Relaxed crystal structures

BiTaO5 (Cc), relaxed in r2SCAN:
{"group": "Cc", "cell": {"a": 13.284, "b": 4.953, "c": 5.586, "beta": 103.81}, "sites": [["Bi", "4a", 0.143, 0.2575, 0.255], ["Ta", "4a", 0.8646, 0.2472, 0.2155], ["O", "4a", 0.995, 0.1, 0.2402], ["O", "4a", 0.0937, 0.4004, 0.908], ["O", "4a", 0.8843, 0.4534, 0.5019], ["O", "4a", 0.2991, 0.4407, 0.3688], ["O", "4a", 0.7048, 0.4077, 0.1092]]}

Bi3TaO8 (P-1), relaxed in r2SCAN:
{"group": "P-1", "cell": {"a": 6.607, "b": 5.005, "c": 5.74, "alpha": 90.79, "beta": 100.13, "gamma": 111.51}, "sites": [["Ta", "1e", 0.5, 0.5, 0], ["Bi", "1f", 0.5, 0, 0.5], ["Bi", "2i", -0.0052, 0.2745, 0.2453], ["O", "2i", 0.3697, 0.1723, 0.744], ["O", "2i", 0.3902, 0.2275, 0.235], ["O", "2i", 0.2056, 0.53, 0.9626], ["O", "2i", 0.1742, 0.6877, 0.4483]]}
